Relaxed structures: P6/mmm SrPd5(10-10) on I-4 ZnAl2Se4(100)

5 cells of SrPd5(10-10) on 2 of ZnAl2Se4(100), with [1-210] along [010]; the film is strained by +2.9% and −1.1% in the plane and −0.5% along its normal. The learned potential PET-MAD placed the film on the substrate, for up to three pairs of terminations. DFT then relaxed up to 6 Å on each side of the interface, with the rest of the substrate held and the rest of the film rigid, and the same atoms of each slab alone.

The strained slab of P6/mmm SrPd5(10-10) alone (75 Pd and 15 Sr atoms), relaxed in r2SCAN+rVV10:
90
Lattice="5.5429 0 0 0 21.7036 0 0 0 25.6" pbc="T T F"
Pd 4.692 1.239 6.752
Pd 4.692 5.58 6.752
Pd 4.692 9.92 6.752
Pd 4.692 14.261 6.752
Pd 4.692 18.602 6.752
Pd 0.503 3.409 7.375
Pd 3.338 3.409 7.374
Pd 0.503 7.75 7.375
Pd 3.338 7.75 7.374
Pd 0.503 12.091 7.375
Pd 3.338 12.091 7.374
Pd 0.503 16.431 7.375
Pd 3.338 16.431 7.374
Pd 0.503 20.772 7.375
Pd 3.338 20.772 7.374
Pd 1.921 1.239 7.952
Pd 1.921 5.58 7.952
Pd 1.921 9.92 7.952
Pd 1.921 14.261 7.952
Pd 1.921 18.602 7.952
Sr 4.692 1.242 9.647
Pd 1.921 3.41 9.627
Sr 4.692 5.583 9.647
Pd 1.921 7.75 9.627
Sr 4.692 9.924 9.647
Pd 1.921 12.091 9.627
Sr 4.692 14.264 9.647
Pd 1.921 16.432 9.627
Sr 4.692 18.605 9.647
Pd 1.921 20.773 9.627
Pd 1.921 1.239 11.173
Pd 1.921 5.58 11.173
Pd 1.921 9.921 11.173
Pd 1.921 14.261 11.173
Pd 1.921 18.602 11.173
Pd 0.537 3.409 11.931
Pd 3.308 3.41 11.929
Pd 0.537 7.75 11.931
Pd 3.308 7.751 11.929
Pd 0.537 12.09 11.931
Pd 3.308 12.092 11.929
Pd 0.537 16.431 11.931
Pd 3.308 16.433 11.929
Pd 0.537 20.772 11.931
Pd 3.308 20.773 11.929
Pd 4.692 1.24 12.702
Pd 4.692 5.581 12.702
Pd 4.692 9.922 12.702
Pd 4.692 14.262 12.702
Pd 4.692 18.603 12.702
Sr 1.921 1.249 14.229
Pd 4.694 3.411 14.233
Sr 1.921 5.59 14.229
Pd 4.694 7.751 14.233
Sr 1.921 9.931 14.229
Pd 4.694 12.092 14.233
Sr 1.921 14.271 14.229
Pd 4.694 16.433 14.233
Sr 1.921 18.612 14.229
Pd 4.694 20.774 14.233
Pd 4.691 1.24 15.733
Pd 4.691 5.581 15.733
Pd 4.691 9.922 15.733
Pd 4.691 14.263 15.733
Pd 4.691 18.603 15.733
Pd 0.534 3.411 16.555
Pd 3.311 3.411 16.554
Pd 0.534 7.752 16.555
Pd 3.311 7.751 16.554
Pd 0.534 12.093 16.555
Pd 3.311 12.092 16.554
Pd 0.534 16.434 16.555
Pd 3.311 16.433 16.554
Pd 0.534 20.774 16.555
Pd 3.311 20.773 16.554
Pd 1.922 1.241 17.328
Pd 1.922 5.582 17.328
Pd 1.922 9.922 17.328
Pd 1.922 14.263 17.328
Pd 1.922 18.604 17.328
Sr 4.696 1.244 18.688
Sr 4.696 5.584 18.688
Sr 4.696 9.925 18.688
Sr 4.696 14.266 18.688
Sr 4.696 18.606 18.688
Pd 1.921 3.412 18.871
Pd 1.921 7.753 18.871
Pd 1.921 12.094 18.871
Pd 1.921 16.434 18.871
Pd 1.921 20.775 18.871

The interface (28 Al, 75 Pd, 56 Se, 15 Sr and 14 Zn atoms), relaxed in r2SCAN+rVV10:
188
Lattice="5.5429 0 0 0 21.7036 0 0 0 46.08" pbc="T T F"
Se 1.463 1.282 6.542
Se 1.463 12.134 6.542
Se 4.113 4.137 6.654
Se 4.113 14.989 6.654
Al 2.74 2.65 7.885
Al 2.74 13.502 7.885
Zn 0.349 0.457 8.374
Zn 0.349 11.309 8.374
Al 5.171 4.981 8.475
Al 5.171 15.833 8.475
Se 4.135 6.881 9.431
Se 4.135 17.733 9.431
Se 1.417 3.954 9.548
Se 1.454 9.416 9.485
Se 1.417 14.806 9.548
Se 1.454 20.268 9.485
Se 4.095 1.47 9.581
Se 4.095 12.322 9.581
Zn 2.758 5.45 10.932
Al 0.011 8.152 10.913
Al 2.786 10.835 10.899
Zn 2.758 16.302 10.932
Al 0.011 19.004 10.913
Al 2.786 21.687 10.899
Se 1.373 1.414 12.229
Se 1.373 12.266 12.229
Se 4.231 3.991 12.281
Se 4.083 9.417 12.317
Se 4.231 14.843 12.281
Se 4.083 20.269 12.317
Se 1.403 6.86 12.373
Se 1.403 17.712 12.373
Zn 0 0 13.685
Al 2.771 2.713 13.685
Al 0 5.426 13.685
Zn 0 10.852 13.685
Al 2.771 13.565 13.685
Al 0 16.278 13.685
Se 4.14 6.86 14.997
Se 4.14 17.712 14.997
Se 4.175 1.435 15.144
Se 1.312 3.991 15.088
Se 1.46 9.417 15.053
Se 4.175 12.286 15.144
Se 1.312 14.843 15.088
Se 1.46 20.269 15.053
Al 2.771 0 16.456
Zn 2.771 5.426 16.456
Al 0 8.139 16.456
Al 2.771 10.852 16.456
Zn 2.771 16.278 16.456
Al 0 18.991 16.456
Se 1.368 1.435 17.768
Se 4.231 3.991 17.824
Se 1.368 12.286 17.768
Se 4.231 14.843 17.824
Se 1.403 6.86 17.916
Se 4.083 9.417 17.86
Se 1.403 17.712 17.916
Se 4.083 20.269 17.86
Zn 0 0 19.228
Al 2.771 2.713 19.228
Al 0 5.426 19.228
Zn 0 10.852 19.228
Al 2.771 13.565 19.228
Al 0 16.278 19.228
Se 4.141 6.892 20.526
Se 1.427 9.346 20.524
Se 4.163 17.787 20.497
Se 1.311 14.882 20.625
Se 1.485 20.263 20.566
Se 4.226 1.457 20.691
Se 1.354 4.035 20.659
Se 4.174 12.27 20.68
Al 2.762 10.749 21.877
Zn 2.671 16.458 21.928
Al 0.019 8.096 22.02
Al 0.026 19.024 22
Al 2.852 21.664 21.953
Zn 2.743 5.541 22.094
Se 1.337 12.329 22.97
Se 1.525 1.334 23.346
Se 4.139 15.137 23.303
Se 4.442 4.414 23.415
Se 4.046 9.391 23.411
Se 4.149 20.282 23.444
Se 1.355 17.8 23.541
Se 1.398 7.004 23.586
Zn 5.248 11.272 24.273
Al 3.105 2.776 24.438
Al 2.577 13.768 24.42
Zn 0.285 21.485 24.888
Al 5.22 16.652 24.954
Al 5.463 5.866 25.356
Se 1.726 4.179 25.82
Se 3.76 12.238 25.82
Se 0.93 14.692 25.873
Se 4.632 1.762 26.019
Pd 5.374 7.844 27.101
Pd 5.535 16.867 27.312
Sr 2.716 19.06 27.251
Pd 5.28 21.371 27.296
Pd 5.294 3.91 27.397
Pd 0.087 12.687 27.426
Sr 2.444 10.196 27.525
Sr 2.753 6.244 27.607
Sr 2.174 1.706 27.662
Sr 3.161 14.797 27.746
Pd 5.47 19.136 28.728
Pd 5.262 10.374 28.794
Pd 0 6.042 28.971
Pd 5.168 1.749 29.191
Pd 0.158 14.786 29.209
Pd 1.396 17.032 29.638
Pd 3.908 4.016 29.708
Pd 4.047 8.17 29.659
Pd 1.233 8.33 29.665
Pd 1.407 12.485 29.714
Pd 3.946 21.196 29.651
Pd 1.174 21.277 29.728
Pd 4.187 12.624 29.801
Pd 4.17 16.983 29.757
Pd 1.151 3.846 29.85
Pd 2.84 10.401 30.531
Pd 2.656 19.12 30.497
Pd 2.705 1.73 30.575
Pd 2.467 6.107 30.584
Pd 2.613 14.778 30.606
Pd 2.661 8.271 32.037
Sr 5.514 10.437 31.996
Pd 2.695 16.97 32.044
Sr 5.436 19.13 31.992
Pd 2.631 21.266 32.043
Sr 5.442 1.745 32.115
Pd 2.651 3.921 32.066
Sr 5.354 6.099 32.056
Pd 2.71 12.585 32.057
Sr 5.426 14.794 32.117
Pd 2.666 1.753 33.582
Pd 2.666 6.093 33.582
Pd 2.666 10.434 33.582
Pd 2.666 14.775 33.582
Pd 2.666 19.116 33.582
Pd 1.283 3.922 34.357
Pd 4.053 3.923 34.354
Pd 1.283 8.262 34.357
Pd 4.053 8.264 34.354
Pd 1.283 12.603 34.357
Pd 4.053 12.605 34.354
Pd 1.283 16.944 34.357
Pd 4.053 16.945 34.354
Pd 1.283 21.285 34.357
Pd 4.053 21.286 34.354
Pd 5.435 1.752 35.117
Pd 5.435 6.093 35.117
Pd 5.435 10.434 35.117
Pd 5.435 14.775 35.117
Pd 5.435 19.115 35.117
Sr 2.664 1.757 36.641
Sr 2.664 6.098 36.641
Sr 2.664 10.438 36.641
Sr 2.664 14.779 36.641
Sr 2.664 19.12 36.641
Pd 5.441 3.923 36.655
Pd 5.441 8.263 36.655
Pd 5.441 12.604 36.655
Pd 5.441 16.945 36.655
Pd 5.441 21.285 36.655
Pd 5.441 1.752 38.328
Pd 5.441 6.093 38.328
Pd 5.441 10.433 38.328
Pd 5.441 14.774 38.328
Pd 5.441 19.115 38.328
Pd 1.31 3.922 38.934
Pd 4.025 3.922 38.931
Pd 1.31 8.262 38.934
Pd 4.025 8.262 38.931
Pd 1.31 12.603 38.934
Pd 4.025 12.603 38.931
Pd 1.31 16.944 38.934
Pd 4.025 16.944 38.931
Pd 1.31 21.285 38.934
Pd 4.025 21.284 38.931
Pd 2.667 1.751 39.551
Pd 2.667 6.091 39.551
Pd 2.667 10.432 39.551
Pd 2.667 14.773 39.551
Pd 2.667 19.113 39.551

The strained slab of P6/mmm SrPd5(10-10) alone (75 Pd and 15 Sr atoms), relaxed in r2SCAN+rVV10:
90
Lattice="5.5429 0 0 0 21.7036 0 0 0 25.6" pbc="T T F"
Pd 5.426 4.036 6.718
Pd 5.426 8.377 6.718
Pd 5.426 12.717 6.718
Pd 5.426 17.058 6.718
Pd 5.426 21.399 6.718
Sr 2.656 1.867 6.93
Sr 2.656 6.207 6.93
Sr 2.656 10.548 6.93
Sr 2.656 14.889 6.93
Sr 2.656 19.23 6.93
Pd 5.427 1.865 8.275
Pd 5.427 6.206 8.275
Pd 5.427 10.547 8.275
Pd 5.427 14.888 8.275
Pd 5.427 19.228 8.275
Pd 1.27 4.036 9.042
Pd 4.043 4.036 9.045
Pd 1.27 8.377 9.042
Pd 4.043 8.377 9.045
Pd 1.27 12.717 9.042
Pd 4.043 12.717 9.045
Pd 1.27 17.058 9.042
Pd 4.043 17.058 9.045
Pd 1.27 21.399 9.042
Pd 4.043 21.399 9.045
Pd 2.655 1.865 9.886
Pd 2.655 6.206 9.886
Pd 2.655 10.547 9.886
Pd 2.655 14.888 9.886
Pd 2.655 19.228 9.886
Sr 5.426 1.867 11.367
Pd 2.655 4.036 11.372
Sr 5.426 6.208 11.367
Pd 2.655 8.376 11.372
Sr 5.426 10.549 11.367
Pd 2.655 12.717 11.372
Sr 5.426 14.889 11.367
Pd 2.655 17.058 11.372
Sr 5.426 19.23 11.367
Pd 2.655 21.398 11.372
Pd 2.654 1.865 12.901
Pd 2.654 6.206 12.901
Pd 2.654 10.546 12.901
Pd 2.654 14.887 12.901
Pd 2.654 19.228 12.901
Pd 1.27 4.034 13.676
Pd 4.041 4.036 13.673
Pd 1.27 8.375 13.676
Pd 4.041 8.377 13.673
Pd 1.27 12.716 13.676
Pd 4.041 12.717 13.673
Pd 1.27 17.056 13.676
Pd 4.041 17.058 13.673
Pd 1.27 21.397 13.676
Pd 4.041 21.399 13.673
Pd 5.423 1.865 14.436
Pd 5.423 6.206 14.436
Pd 5.423 10.546 14.436
Pd 5.423 14.887 14.436
Pd 5.423 19.228 14.436
Sr 2.652 1.869 15.96
Pd 5.428 4.035 15.974
Sr 2.652 6.21 15.96
Pd 5.428 8.376 15.974
Sr 2.652 10.551 15.96
Pd 5.428 12.717 15.974
Sr 2.652 14.892 15.96
Pd 5.428 17.057 15.974
Sr 2.652 19.232 15.96
Pd 5.428 21.398 15.974
Pd 5.429 1.864 17.647
Pd 5.429 6.205 17.647
Pd 5.429 10.546 17.647
Pd 5.429 14.887 17.647
Pd 5.429 19.227 17.647
Pd 4.013 4.034 18.249
Pd 4.013 8.375 18.249
Pd 4.013 12.716 18.249
Pd 4.013 17.056 18.249
Pd 4.013 21.397 18.249
Pd 1.298 4.034 18.253
Pd 1.298 8.375 18.253
Pd 1.298 12.716 18.253
Pd 1.298 17.056 18.253
Pd 1.298 21.397 18.253
Pd 2.654 1.863 18.87
Pd 2.654 6.204 18.87
Pd 2.654 10.544 18.87
Pd 2.654 14.885 18.87
Pd 2.654 19.226 18.87
